Relaxed structures: Fd-3m PrMg2(110) on P6/mmm HfB2(10-11)

1 cell of PrMg2(110) on 4 of HfB2(10-11), with [1-10] along [1-210]; the film is strained by +2.0% and +1.5% in the plane and −1.1% along its normal. The learned potential PET-MAD placed the film on the substrate, for up to three pairs of terminations. DFT then relaxed up to 6 Å on each side of the interface, with the rest of the substrate held and the rest of the film rigid, and the same atoms of each slab alone.

The interface (48 B, 24 Hf, 16 Mg and 8 Pr atoms), relaxed in r2SCAN+rVV10:
96
Lattice="-6.2656 0 0 0 -8.8179 0 0 0 38.4" pbc="T T F"
B -6.264 -6.543 7.326
B -3.131 -6.543 7.326
B -4.697 -2.134 7.326
B -1.564 -2.134 7.326
Hf -4.698 -8.393 7.583
Hf -1.565 -8.393 7.583
Hf -6.265 -3.984 7.583
Hf -3.132 -3.984 7.583
B -4.697 -5.916 7.806
B -1.565 -5.916 7.806
B -6.264 -1.507 7.806
B -3.131 -1.507 7.806
B -4.699 -4.773 9.336
B -1.566 -4.773 9.336
B -3.133 -0.364 9.336
B 0 -0.364 9.336
Hf -3.133 -6.69 9.722
Hf -0.001 -6.69 9.722
Hf -4.7 -2.281 9.722
Hf -1.567 -2.281 9.722
B -4.7 -8.605 10.021
B -1.567 -8.605 10.021
B -3.133 -4.196 10.021
B -0.001 -4.196 10.021
B -4.699 -7.491 11.472
B -1.566 -7.491 11.472
B -3.132 -3.082 11.472
B 0 -3.082 11.472
Hf -4.699 -5.002 11.823
Hf -1.566 -5.002 11.823
Hf -3.133 -0.593 11.823
Hf 0 -0.593 11.823
B -3.133 -6.935 12.171
B 0 -6.935 12.171
B -4.699 -2.526 12.171
B -1.566 -2.526 12.171
B -3.133 -5.822 13.597
B 0 -5.822 13.597
B -4.699 -1.413 13.597
B -1.566 -1.413 13.597
Hf -4.701 -7.748 13.956
Hf -1.565 -7.748 13.956
Hf -3.133 -3.338 13.953
Hf 0 -3.337 13.955
B -4.698 -5.256 14.301
B -1.567 -5.256 14.301
B -3.133 -0.848 14.305
B 0 -0.845 14.302
B -3.133 -8.553 15.745
B 0 -8.567 15.769
B -4.696 -4.155 15.753
B -1.57 -4.155 15.753
Hf -3.133 -6.071 16.086
Hf 0 -6.066 16.095
Hf -4.702 -1.662 16.093
Hf -1.564 -1.662 16.093
B -3.133 -3.579 16.45
B 0 -3.582 16.448
B -4.71 -7.989 16.457
B -1.556 -7.989 16.457
B -4.704 -6.863 17.914
B -1.562 -6.863 17.914
B 0 -2.476 17.926
B -3.133 -2.445 17.909
Hf -3.133 -8.757 18.163
Hf -4.68 -4.377 18.207
Hf -1.586 -4.377 18.206
Hf 0 -8.816 18.279
B -3.133 -6.28 18.498
B 0 -6.272 18.54
B -4.709 -1.902 18.526
B -1.557 -1.902 18.526
Mg -4.69 -6.852 20.361
Mg -1.577 -6.852 20.361
Pr -0.001 -3.169 20.704
Pr -3.134 -1.659 20.706
Mg -3.133 -4.701 21.815
Mg -0.001 -0.053 22.01
Pr -3.134 -7.83 23.51
Pr -0.001 -5.653 23.519
Mg -4.713 -2.32 23.675
Mg -1.556 -2.32 23.674
Mg -3.135 -4.547 24.989
Mg -0.002 -0.061 25.04
Mg -4.698 -6.693 26.573
Mg -1.567 -6.688 26.573
Pr -0.004 -3.409 26.619
Pr -3.134 -1.152 26.622
Mg -3.134 -4.502 28.1
Mg -0.002 -0.068 28.096
Pr -3.14 -7.801 29.588
Pr -6.263 -5.587 29.587
Mg -4.706 -2.289 29.656
Mg -1.572 -2.283 29.652
Mg -0.002 -8.731 31.079
Mg -3.131 -4.66 31.083

The strained slab of Fd-3m PrMg2(110) alone (16 Mg and 8 Pr atoms), relaxed in r2SCAN+rVV10:
24
Lattice="-6.2656 0 0 0 -8.8179 0 0 0 24" pbc="T T F"
Mg -4.703 -6.76 6.799
Mg -1.57 -6.761 6.8
Pr -0.005 -3.538 6.923
Pr -3.136 -1.163 6.925
Mg -3.137 -4.487 8.082
Mg -0.003 -0.217 8.081
Pr -3.136 -7.851 9.691
Pr -0.003 -5.674 9.697
Mg -4.703 -2.352 9.734
Mg -1.571 -2.352 9.734
Mg -3.137 -4.562 11.179
Mg -0.004 -0.142 11.178
Mg -4.699 -6.764 12.701
Mg -1.569 -6.759 12.701
Pr -0.006 -3.48 12.747
Pr -3.136 -1.223 12.75
Mg -3.136 -4.573 14.229
Mg -0.004 -0.139 14.225
Pr -3.142 -7.872 15.717
Pr -6.265 -5.658 15.716
Mg -4.707 -2.36 15.784
Mg -1.574 -2.354 15.78
Mg -0.004 -8.802 17.208
Mg -3.133 -4.731 17.212

The interface (48 B, 24 Hf, 16 Mg and 8 Pr atoms), relaxed in r2SCAN+rVV10:
96
Lattice="-6.2656 0 0 0 -8.8179 0 0 0 35.84" pbc="T T F"
B -6.264 -6.543 6.508
B -3.131 -6.543 6.508
B -4.697 -2.134 6.508
B -1.564 -2.134 6.508
Hf -4.698 -8.393 6.765
Hf -1.565 -8.393 6.765
Hf -6.265 -3.984 6.765
Hf -3.132 -3.984 6.765
B -4.697 -5.916 6.988
B -1.565 -5.916 6.988
B -6.264 -1.507 6.988
B -3.131 -1.507 6.988
B -4.699 -4.773 8.518
B -1.566 -4.773 8.518
B -3.133 -0.364 8.518
B 0 -0.364 8.518
Hf -3.133 -6.69 8.904
Hf -0.001 -6.69 8.904
Hf -4.7 -2.281 8.904
Hf -1.567 -2.281 8.904
B -4.7 -8.605 9.204
B -1.567 -8.605 9.204
B -3.133 -4.196 9.204
B -0.001 -4.196 9.204
B -4.699 -7.491 10.654
B -1.566 -7.491 10.654
B -3.132 -3.082 10.654
B 0 -3.082 10.654
Hf -4.699 -5.002 11.005
Hf -1.566 -5.002 11.005
Hf -3.133 -0.593 11.005
Hf 0 -0.593 11.005
B -3.133 -6.935 11.354
B 0 -6.935 11.354
B -4.699 -2.526 11.354
B -1.566 -2.526 11.354
B -3.133 -5.822 12.779
B 0 -5.822 12.779
B -4.699 -1.413 12.779
B -1.566 -1.413 12.779
Hf -1.567 -7.751 13.144
Hf -4.7 -7.749 13.143
Hf -6.263 -3.329 13.132
Hf -3.133 -3.329 13.13
B -4.7 -5.251 13.474
B -1.566 -5.251 13.471
B -3.133 -0.848 13.496
B 0 -0.845 13.491
B -4.697 -4.143 14.913
B -1.565 -4.14 14.905
B -3.133 -8.562 14.958
B -0.003 -8.568 14.956
Hf -3.135 -6.067 15.252
Hf -0.005 -6.064 15.254
Hf -4.696 -1.653 15.309
Hf -1.559 -1.652 15.3
B -4.707 -7.997 15.647
B -6.258 -3.561 15.613
B -3.131 -3.564 15.601
B -1.568 -7.992 15.662
B -4.72 -6.859 17.045
B -1.584 -6.852 17.12
B -3.118 -2.453 17.075
B -6.251 -2.482 17.187
Hf -4.692 -4.39 17.325
Hf -1.559 -4.368 17.287
Hf -6.263 -8.779 17.456
Hf -3.13 -8.771 17.453
B -3.159 -6.28 17.654
B -0.031 -6.251 17.675
B -4.686 -1.93 17.808
B -1.543 -1.914 17.785
Mg -4.83 -6.712 19.402
Mg -3.058 -2.976 19.356
Pr -1.827 -6.247 19.982
Pr -6.154 -3.474 20.106
Mg -1.387 -0.589 20.217
Mg -4.501 -0.599 20.292
Mg -5.813 -7.367 22.067
Mg -2.768 -2.706 22.083
Mg -4.296 -5.013 23.328
Pr -2.754 -8.334 23.394
Mg -1.167 -5.016 23.424
Pr -5.895 -1.722 23.428
Mg -5.885 -7.223 24.968
Mg -2.753 -2.813 24.967
Mg -4.318 -0.608 26.431
Mg -1.183 -0.613 26.43
Pr -2.756 -6.218 26.565
Pr -5.887 -3.818 26.57
Mg -5.884 -7.301 28.066
Mg -2.751 -2.746 28.062
Pr -5.889 -1.827 29.247
Pr -2.749 -8.223 29.251
Mg -4.323 -5.018 29.372
Mg -1.193 -5.024 29.375

The strained slab of Fd-3m PrMg2(110) alone (16 Mg and 8 Pr atoms), relaxed in r2SCAN+rVV10:
24
Lattice="-6.2656 0 0 0 -8.8179 0 0 0 24" pbc="T T F"
Mg -5.871 -6.891 6.824
Mg -2.732 -2.966 6.823
Mg -4.301 -0.519 8.167
Mg -1.169 -0.519 8.166
Pr -2.738 -6.061 8.431
Pr -5.865 -3.795 8.43
Mg -5.869 -7.149 9.786
Mg -2.735 -2.706 9.785
Pr -2.733 -8.276 11.226
Pr -5.869 -1.579 11.221
Mg -4.302 -4.927 11.358
Mg -1.169 -4.927 11.358
Mg -5.867 -7.133 12.806
Mg -2.735 -2.723 12.806
Mg -4.3 -0.518 14.27
Mg -1.166 -0.523 14.268
Pr -2.738 -6.128 14.403
Pr -5.869 -3.728 14.408
Mg -5.866 -7.21 15.905
Mg -2.733 -2.656 15.9
Pr -2.732 -8.133 17.089
Pr -5.871 -1.737 17.086
Mg -4.306 -4.928 17.21
Mg -1.175 -4.934 17.213

The interface (48 B, 24 Hf, 16 Mg and 8 Pr atoms), relaxed in r2SCAN+rVV10:
96
Lattice="-6.2656 0 0 0 -8.8179 0 0 0 38.4" pbc="T T F"
B -6.264 -6.543 7.128
B -3.131 -6.543 7.128
B -4.697 -2.134 7.128
B -1.564 -2.134 7.128
Hf -4.698 -8.393 7.386
Hf -1.565 -8.393 7.386
Hf -6.265 -3.984 7.386
Hf -3.132 -3.984 7.386
B -4.697 -5.916 7.609
B -1.565 -5.916 7.609
B -6.264 -1.507 7.609
B -3.131 -1.507 7.609
B -4.699 -4.773 9.139
B -1.566 -4.773 9.139
B -3.133 -0.364 9.139
B 0 -0.364 9.139
Hf -3.133 -6.69 9.525
Hf -0.001 -6.69 9.525
Hf -4.7 -2.281 9.525
Hf -1.567 -2.281 9.525
B -4.7 -8.605 9.824
B -1.567 -8.605 9.824
B -3.133 -4.196 9.824
B -0.001 -4.196 9.824
B -4.699 -7.491 11.274
B -1.566 -7.491 11.274
B -3.132 -3.082 11.274
B 0 -3.082 11.274
Hf -4.699 -5.002 11.625
Hf -1.566 -5.002 11.625
Hf -3.133 -0.593 11.625
Hf 0 -0.593 11.625
B -3.133 -6.935 11.974
B 0 -6.935 11.974
B -4.699 -2.526 11.974
B -1.566 -2.526 11.974
B -3.133 -5.822 13.4
B 0 -5.822 13.4
B -4.699 -1.413 13.4
B -1.566 -1.413 13.4
Hf -4.699 -7.74 13.757
Hf -1.566 -7.738 13.751
Hf -6.264 -3.34 13.765
Hf -3.134 -3.34 13.765
B -4.699 -5.253 14.107
B -1.566 -5.257 14.118
B -6.263 -0.841 14.094
B -3.135 -0.841 14.094
B -3.131 -8.554 15.536
B -0.002 -8.554 15.536
B -4.699 -4.152 15.582
B -1.566 -4.145 15.576
Hf -6.261 -6.059 15.911
Hf -3.138 -6.059 15.911
Hf -4.699 -1.659 15.881
Hf -1.566 -1.658 15.862
B -4.699 -7.977 16.242
B -1.566 -7.978 16.231
B -6.259 -3.576 16.284
B -3.14 -3.576 16.284
B -1.566 -6.851 17.662
B -4.699 -6.89 17.789
B -6.259 -2.442 17.788
B -3.14 -2.442 17.788
Hf -6.262 -8.798 17.95
Hf -3.137 -8.798 17.95
Hf -1.566 -4.374 18.038
Hf -4.699 -4.369 18.059
B -1.566 -1.835 18.192
B -6.258 -6.313 18.391
B -3.14 -6.313 18.391
B -4.699 -1.815 18.362
Mg -1.566 -7.255 19.94
Pr -4.699 -7.755 20.64
Pr -1.565 -1.744 20.71
Mg -3.118 -4.804 20.787
Mg -0.015 -4.804 20.787
Mg -4.699 -2.56 22.256
Mg -1.566 -6.808 22.607
Mg -6.251 -0.339 23.82
Mg -3.148 -0.339 23.82
Pr -4.699 -5.834 23.869
Pr -1.566 -3.594 23.888
Mg -1.567 -6.948 25.409
Mg -4.7 -2.539 25.409
Mg -3.121 -4.761 26.91
Mg -0.009 -4.768 26.912
Pr -1.571 -1.48 26.947
Pr -4.702 -7.978 27.048
Mg -4.7 -2.615 28.409
Mg -1.566 -6.945 28.563
Pr -4.696 -5.937 29.81
Pr -1.572 -3.647 29.903
Mg -6.264 -0.45 29.935
Mg -3.146 -0.447 29.937
Mg -4.7 -2.83 31.357

The strained slab of Fd-3m PrMg2(110) alone (16 Mg and 8 Pr atoms), relaxed in r2SCAN+rVV10:
24
Lattice="-6.2656 0 0 0 -8.8179 0 0 0 25.6" pbc="T T F"
Mg -1.568 -6.96 6.882
Pr -4.7 -7.856 8.342
Mg -3.131 -4.617 8.263
Mg -0.002 -4.617 8.264
Pr -1.567 -1.314 8.493
Mg -4.699 -2.392 9.69
Mg -1.567 -6.845 9.823
Pr -4.699 -5.763 11.221
Pr -1.566 -3.499 11.262
Mg -6.241 -0.209 11.323
Mg -3.158 -0.209 11.324
Mg -1.567 -6.825 12.796
Mg -4.7 -2.417 12.796
Mg -3.121 -4.639 14.298
Mg -0.009 -4.645 14.299
Pr -1.57 -1.357 14.334
Pr -4.702 -7.856 14.435
Mg -4.699 -2.492 15.796
Mg -1.565 -6.823 15.951
Pr -4.695 -5.814 17.198
Pr -1.572 -3.524 17.291
Mg -6.264 -0.327 17.322
Mg -3.146 -0.324 17.325
Mg -4.7 -2.707 18.744
